Relaxed structures: Fm-3m Ir(111) on Fm-3m NdSb(100)

10 cells of Ir(111) on 3 of NdSb(100), with [1-21] along [011]; the film is strained by +0.0% and −3.8% in the plane and +1.1% along its normal. The learned potential PET-MAD placed the film on the substrate, for up to three pairs of terminations. DFT then relaxed up to 6 Å on each side of the interface, with the rest of the substrate held and the rest of the film rigid, and the same atoms of each slab alone.

The interface (Ir60Nd12Sb12), relaxed in r2SCAN+rVV10:
84
Lattice="4.5158 0 0 0 13.5475 0 0 0 38.4" pbc="T T F"
Sb 4.513 0.017 7.447
Sb 4.513 4.532 7.447
Sb 4.513 9.048 7.447
Nd 2.258 2.276 7.602
Nd 2.258 6.792 7.602
Nd 2.258 11.307 7.602
Nd 0 0.011 10.761
Sb 2.254 2.27 10.778
Nd 0 4.527 10.761
Sb 2.254 6.786 10.778
Nd 0 9.043 10.761
Sb 2.254 11.302 10.778
Sb 4.498 0.002 13.945
Sb 4.502 4.521 13.928
Sb 4.498 9.041 13.945
Nd 2.239 2.261 13.981
Nd 2.239 6.782 13.982
Nd 2.244 11.296 13.989
Nd 4.472 0.029 17.132
Nd 4.458 4.513 17.097
Nd 4.471 8.996 17.132
Sb 2.187 2.282 17.271
Sb 2.182 6.742 17.273
Sb 2.3 11.286 17.364
Ir 3.291 1.768 19.714
Ir 1.043 3.139 19.684
Ir 1.045 5.845 19.687
Ir 3.294 7.217 19.715
Ir 3.254 9.914 19.742
Ir 0.986 11.266 19.7
Ir 3.254 12.619 19.738
Ir 1.026 0.43 19.807
Ir 3.277 4.492 19.807
Ir 1.028 8.554 19.803
Ir 0.305 4.492 21.921
Ir 0.284 9.911 21.948
Ir 0.283 12.62 21.949
Ir 2.558 0.431 21.989
Ir 0.283 1.791 21.953
Ir 2.549 3.134 22.002
Ir 2.55 5.849 22.001
Ir 0.283 7.193 21.954
Ir 2.558 8.552 21.989
Ir 2.534 11.266 22.003
Ir 4.071 0.429 24.205
Ir 1.816 1.782 24.218
Ir 4.075 3.138 24.198
Ir 1.813 4.492 24.204
Ir 4.075 5.845 24.198
Ir 1.816 7.201 24.218
Ir 4.071 8.554 24.205
Ir 1.81 9.907 24.208
Ir 4.071 11.265 24.191
Ir 1.81 12.623 24.209
Ir 1.065 0.428 26.445
Ir 3.323 1.782 26.445
Ir 1.065 3.137 26.445
Ir 3.323 4.492 26.445
Ir 1.065 5.847 26.445
Ir 3.323 7.202 26.445
Ir 1.065 8.556 26.445
Ir 3.323 9.911 26.445
Ir 1.065 11.266 26.445
Ir 3.323 12.621 26.445
Ir 2.592 0.426 28.663
Ir 0.335 1.781 28.663
Ir 2.592 3.135 28.663
Ir 0.335 4.49 28.663
Ir 2.592 5.845 28.663
Ir 0.335 7.2 28.663
Ir 2.592 8.555 28.663
Ir 0.335 9.909 28.663
Ir 2.592 11.264 28.663
Ir 0.335 12.619 28.663
Ir 4.114 0.425 30.856
Ir 1.857 1.78 30.856
Ir 4.114 3.134 30.856
Ir 1.857 4.489 30.856
Ir 4.114 5.844 30.856
Ir 1.857 7.199 30.856
Ir 4.114 8.553 30.856
Ir 1.857 9.908 30.856
Ir 4.114 11.263 30.856
Ir 1.857 12.617 30.856

The strained slab of Fm-3m Ir(111) alone (Ir60), relaxed in r2SCAN+rVV10:
60
Lattice="4.5158 0 0 0 13.5475 0 0 0 25.6" pbc="T T F"
Ir 1.002 0.423 7.258
Ir 3.26 1.778 7.258
Ir 1.002 3.133 7.258
Ir 3.26 4.487 7.257
Ir 1.002 5.842 7.258
Ir 3.26 7.197 7.258
Ir 1.002 8.552 7.258
Ir 3.26 9.906 7.258
Ir 1.002 11.261 7.258
Ir 3.26 12.616 7.258
Ir 2.537 0.423 9.455
Ir 0.279 1.778 9.455
Ir 2.537 3.133 9.455
Ir 0.279 4.487 9.455
Ir 2.537 5.842 9.455
Ir 0.279 7.197 9.455
Ir 2.537 8.552 9.455
Ir 0.279 9.906 9.455
Ir 2.537 11.261 9.455
Ir 0.279 12.616 9.455
Ir 4.055 0.423 11.683
Ir 1.797 1.778 11.683
Ir 4.055 3.133 11.683
Ir 1.798 4.487 11.683
Ir 4.055 5.842 11.683
Ir 1.797 7.197 11.683
Ir 4.055 8.552 11.683
Ir 1.798 9.906 11.683
Ir 4.055 11.261 11.683
Ir 1.798 12.616 11.683
Ir 1.051 0.424 13.925
Ir 3.309 1.779 13.925
Ir 1.051 3.134 13.925
Ir 3.309 4.489 13.925
Ir 1.051 5.843 13.925
Ir 3.309 7.198 13.925
Ir 1.051 8.553 13.925
Ir 3.309 9.908 13.925
Ir 1.051 11.262 13.925
Ir 3.309 12.617 13.925
Ir 2.578 0.422 16.143
Ir 0.321 1.777 16.143
Ir 2.578 3.132 16.143
Ir 0.321 4.487 16.143
Ir 2.578 5.841 16.143
Ir 0.321 7.196 16.143
Ir 2.578 8.551 16.143
Ir 0.321 9.906 16.143
Ir 2.578 11.261 16.143
Ir 0.321 12.615 16.143
Ir 4.101 0.421 18.336
Ir 1.843 1.776 18.336
Ir 4.101 3.131 18.336
Ir 1.843 4.486 18.336
Ir 4.101 5.84 18.336
Ir 1.843 7.195 18.336
Ir 4.101 8.55 18.336
Ir 1.843 9.905 18.336
Ir 4.101 11.259 18.336
Ir 1.843 12.614 18.336
